Relaxed point defects in Nb3Si (Pm-3n)

Each is one defect in a periodic cell, named by the atoms that it adds and removes. Nearby atoms may have rearranged, and its site needn't be the most stable one. Unless it was free, the lattice is the bulk crystal's, which may come from another functional.

One interstitial N atom (NNb48Si16), relaxed in r2SCAN with the lattice free:
65
Lattice="10.2017 -0.005 0.0242 -0.005 10.2413 -0.0402 0.0243 -0.0402 10.2136" pbc="T T T"
Nb 2.55 1.285 0.015
Nb 7.663 1.277 0.018
Nb 2.508 3.867 0.02
Nb 2.545 8.943 -0.023
Si 5.098 10.233 -0.025
N 0.518 4.244 0.845
Nb -0.001 7.736 1.243
Nb 10.179 2.359 1.345
Nb 5.107 2.553 1.269
Nb 5.11 7.657 1.255
Nb 3.834 5.091 2.524
Nb 6.402 5.102 2.526
Nb 8.963 5.053 2.473
Si 2.566 7.646 2.531
Si 7.657 7.644 2.526
Nb 1.278 10.183 2.542
Nb 3.84 10.197 2.537
Nb 6.376 10.224 2.525
Si 2.611 2.466 2.618
Si 7.659 2.525 2.558
Nb 1.309 5.119 2.596
Nb 8.932 10.192 2.567
Nb 5.132 2.522 3.835
Nb 0.007 7.632 3.785
Nb 5.117 7.649 3.81
Nb 10.207 2.506 3.884
Nb 2.576 1.245 5.132
Nb 7.664 1.253 5.125
Nb 2.564 3.806 5.117
Nb 7.663 3.818 5.081
Si 0.01 5.089 5.074
Si 5.115 5.084 5.084
Nb 2.573 6.354 5.08
Nb 7.672 6.353 5.057
Nb 2.567 8.941 5.079
Nb 7.661 8.929 5.072
Si 0.013 10.199 5.079
Si 5.117 10.21 5.084
Nb 0.019 7.651 6.328
Nb 5.113 7.652 6.343
Nb 0.024 2.544 6.408
Nb 5.111 2.532 6.378
Nb 1.3 5.115 7.583
Nb 6.375 5.096 7.649
Nb 8.92 5.073 7.604
Si 2.57 7.663 7.607
Si 7.666 7.652 7.623
Nb 3.847 10.208 7.635
Nb 1.289 -0.009 7.661
Nb 6.389 -0.029 7.673
Nb 8.945 -0.008 7.673
Si 2.573 2.529 7.69
Si 7.657 2.521 7.652
Nb 3.832 5.082 7.65
Nb 5.103 7.64 8.915
Nb 0.031 7.721 8.866
Nb 5.113 2.525 8.959
Nb 10.209 2.514 8.96
Si 10.057 5.369 9.949
Nb 7.587 3.79 10.179
Si 5.1 5.072 10.201
Nb 2.605 6.413 10.158
Nb 7.626 6.37 10.181
Nb 7.669 8.912 10.188
Si 0.025 10.168 10.16
